Relaxed surfaces of Ti4C3 (C2/m)

Miller indices refer to the conventional cell with roughly a = 11.2 Å, b = 3.1 Å, c = 5.3 Å, beta = 117.4°. A slab's termination, or an adsorbate's site, needn't be the most stable one. Unless it was free, the lattice is the bulk crystal's, which may come from another functional.

A (20-1) slab (9 C and 12 Ti atoms), relaxed in r2SCAN:
21
Lattice="3.0927 0 0 1.5464 5.6477 0 0 0 26.5488" pbc="T T F"
C 1.546 3.285 7.366
Ti 3.093 4.832 7.436
Ti 3.093 2.02 7.766
C 1.546 5.646 8.579
Ti 1.546 3.691 9.563
C 3.093 2.318 9.858
Ti 1.546 0.77 9.962
Ti 3.093 2.399 11.978
C 1.546 0.828 12.073
Ti 1.546 5.133 12.367
C 1.546 3.153 13.274
Ti 1.546 1.172 14.182
C 1.546 5.477 14.475
Ti 3.093 3.906 14.571
Ti 1.546 5.535 16.586
C 3.093 3.987 16.69
Ti 1.546 2.614 16.986
C 1.546 0.66 17.97
Ti 3.093 4.285 18.783
Ti 3.093 1.474 19.112
C 1.546 3.02 19.183

A (311) slab (18 C and 24 Ti atoms), relaxed in r2SCAN:
42
Lattice="6.0942 0 0 0.1418 7.2656 0 0 0 24.3473" pbc="T T F"
Ti 1.503 0.32 7.402
C 3.049 1.599 7.4
Ti 4.566 0.182 7.52
C 6.101 1.657 7.555
C 4.721 5.258 7.63
Ti 4.544 3.149 7.914
Ti 1.597 3.013 7.973
Ti 3.223 5.51 9.214
Ti 6.136 5.551 9.17
C 1.631 6.886 9.29
C 3.1 3.363 9.4
C 4.716 7.103 9.564
Ti 0.053 1.211 9.715
Ti 2.969 1.231 9.722
Ti 1.625 3.576 10.999
Ti 4.59 3.615 10.997
C 6.145 4.977 11.171
C 1.514 1.419 11.264
C 3.14 5.135 11.353
Ti 4.706 6.503 11.532
Ti 1.566 6.555 11.494
Ti 3.015 1.685 12.815
Ti 0.061 1.634 12.853
C 4.582 3.054 12.994
C 6.208 6.77 13.083
C 1.577 3.212 13.176
Ti 6.097 4.613 13.348
Ti 3.131 4.573 13.35
Ti 1.574 6.977 14.632
Ti 4.752 6.957 14.626
C 3.006 1.085 14.784
C 4.621 4.825 14.947
C 6.091 1.303 15.057
Ti 4.499 2.679 15.134
Ti 1.586 2.637 15.177
Ti 3.177 5.039 16.433
Ti 6.124 5.175 16.375
C 3 2.93 16.717
Ti 3.013 0.741 16.827
C 1.62 6.531 16.792
Ti 6.076 0.603 16.945
C 4.673 6.59 16.947
